Relaxed crystal structures

Cs2RuO3 (P-62c), relaxed in r2SCAN:
{"group": "P-62c", "cell": {"a": 6.828, "c": 8.187}, "sites": [["Cs", "2a", 0, 0, 0], ["Cs", "2c", "1/3", "2/3", 0.25], ["Ru", "2d", "2/3", "1/3", 0.25], ["O", "6h", 0.373, 0.1371, 0.25]]}

K2RuO3 (Cmcm), relaxed in r2SCAN:
{"group": "Cmcm", "cell": {"a": 9.949, "b": 6.846, "c": 5.826}, "sites": [["K", "8g", 0.1703, 0.6459, 0.25], ["Ru", "4c", 0, 0.0728, 0.25], ["O", "8e", 0.1304, 0, 0], ["O", "4c", 0, 0.3393, 0.25]]}

CsRuO3 (Pbcm), relaxed in r2SCAN:
{"group": "Pbcm", "cell": {"a": 5.771, "b": 12.187, "c": 5.614}, "sites": [["Cs", "4d", 0.9349, 0.392, 0.25], ["Ru", "4d", 0.4688, 0.1569, 0.25], ["O", "4d", 0.1622, 0.1649, 0.25], ["O", "4d", 0.6122, 0.0329, 0.25], ["O", "4c", 0.5747, 0.25, 0]]}

CsRuO3 (Pbcm), relaxed in r2SCAN:
{"group": "Pbcm", "cell": {"a": 5.406, "b": 12.653, "c": 5.933}, "sites": [["Cs", "4d", 0.9238, 0.3965, 0.25], ["Ru", "4d", 0.457, 0.1579, 0.25], ["O", "4d", 0.1331, 0.1454, 0.25], ["O", "4d", 0.6049, 0.034, 0.25], ["O", "4c", 0.5444, 0.25, 0]]}

CsNaRuO3 (Cmcm), relaxed in r2SCAN:
{"group": "Cmcm", "cell": {"a": 5.992, "b": 10.885, "c": 5.928}, "sites": [["Cs", "4c", 0, 0.728, 0.25], ["Na", "4c", 0, 0.4263, 0.25], ["Ru", "4c", 0, 0.0415, 0.25], ["O", "8e", 0.2167, 0, 0], ["O", "4c", 0, 0.2091, 0.25]]}

K3RuO5 (P63mc), relaxed in r2SCAN:
{"group": "P6_3mc", "cell": {"a": 7.959, "c": 6.085}, "sites": [["K", "6c", 0.1722, 0.8278, 0.25], ["Ru", "2b", "1/3", "2/3", 0.7043], ["O", "2a", 0, 0, -0.0021], ["O", "2b", "1/3", "2/3", 0.9927], ["O", "6c", 0.4519, 0.5481, 0.5896]]}

Cs5Ru2O9 (C2221), relaxed in r2SCAN:
{"group": "C222_1", "cell": {"a": 7.891, "b": 25.756, "c": 7.866}, "sites": [["Cs", "4a", 0.1592, 0, 0], ["Cs", "4b", 0, 0.1317, 0.25], ["Cs", "4b", 0, 0.3755, 0.25], ["Cs", "8c", 0.1706, 0.2504, 0.5574], ["Ru", "4b", 0, 0.6226, 0.25], ["Ru", "4b", 0, 0.8776, 0.25], ["O", "4b", 0, 0.2511, 0.25], ["O", "8c", 0.1228, 0.0819, 0.6166], ["O", "8c", 0.124, 0.3341, 0.8757], ["O", "8c", 0.1303, 0.1643, 0.8736], ["O", "8c", 0.1353, 0.4146, 0.6194]]}

Rb3RuO4 (P-1), relaxed in r2SCAN:
{"group": "P-1", "cell": {"a": 6.573, "b": 7.371, "c": 7.035, "alpha": 100.23, "beta": 110.41, "gamma": 84.21}, "sites": [["Rb", "2i", 0.9963, 0.6552, 0.2907], ["Rb", "2i", 0.4579, 0.3907, 0.2061], ["Rb", "2i", 0.5155, 0.9066, 0.2668], ["Ru", "2i", 0.9687, 0.1585, 0.1765], ["O", "2i", 0.1649, 0.0753, 0.0026], ["O", "2i", 0.8004, 0.1581, 0.3398], ["O", "2i", 0.1982, 0.282, 0.3888], ["O", "2i", 0.8001, 0.3277, 0.0139]]}

K3RuO4 (P-1), relaxed in r2SCAN:
{"group": "P-1", "cell": {"a": 6.22, "b": 6.37, "c": 7.407, "alpha": 103.99, "beta": 93.97, "gamma": 105.91}, "sites": [["K", "2i", 0.157, 0.2844, 0.4552], ["K", "2i", 0.1667, 0.2762, 0.9682], ["K", "2i", 0.333, 0.7313, 0.8329], ["Ru", "2i", 0.3465, 0.8113, 0.3214], ["O", "2i", 0.0595, 0.5761, 0.2609], ["O", "2i", 0.2668, 0.9732, 0.1691], ["O", "2i", 0.3235, 0.9279, 0.5731], ["O", "2i", 0.4982, 0.6072, 0.253]]}

K3RuO4 (P-1), relaxed in r2SCAN:
{"group": "P-1", "cell": {"a": 6.303, "b": 6.456, "c": 7.275, "alpha": 99.82, "beta": 99.18, "gamma": 106.44}, "sites": [["K", "2i", 0.1347, 0.2577, 0.4684], ["K", "2i", 0.1592, 0.2802, 0.9831], ["K", "2i", 0.3397, 0.7294, 0.8377], ["Ru", "2i", 0.3626, 0.8069, 0.3221], ["O", "2i", 0.0869, 0.5763, 0.2782], ["O", "2i", 0.2684, 0.9812, 0.1702], ["O", "2i", 0.317, 0.9609, 0.5679], ["O", "2i", 0.5053, 0.6222, 0.2074]]}

Cs2NaRuO4 (P-1), relaxed in PBE:
{"group": "P-1", "cell": {"a": 6.805, "b": 6.946, "c": 9.146, "alpha": 104.12, "beta": 98.85, "gamma": 122.14}, "sites": [["Cs", "2i", 0.1613, 0.3217, 0.4741], ["Cs", "2i", 0.1836, 0.3053, 0.9983], ["Na", "2i", 0.3214, 0.7787, 0.8688], ["Ru", "2i", 0.3847, 0.8974, 0.3119], ["O", "2i", 0.0927, 0.5924, 0.2469], ["O", "2i", 0.4009, 1.1515, 0.2686], ["O", "2i", 0.341, 1.0221, 0.5348], ["O", "2i", 0.4919, 0.8261, 0.129]]}

CsK2RuO4 (P-1), relaxed in r2SCAN:
{"group": "P-1", "cell": {"a": 6.446, "b": 6.516, "c": 8.088, "alpha": 99.06, "beta": 101.33, "gamma": 111.19}, "sites": [["Cs", "2i", 0.1877, 0.3137, 0.5172], ["K", "2i", 0.1904, 0.3167, 1.001], ["K", "2i", 0.287, 0.8151, 0.8593], ["Ru", "2i", 0.3535, 0.8444, 0.3089], ["O", "2i", 0.087, 0.5748, 0.2444], ["O", "2i", 0.2583, 1.026, 0.1876], ["O", "2i", 0.3293, 0.9011, 0.5515], ["O", "2i", 0.4971, 0.7438, 0.1511]]}
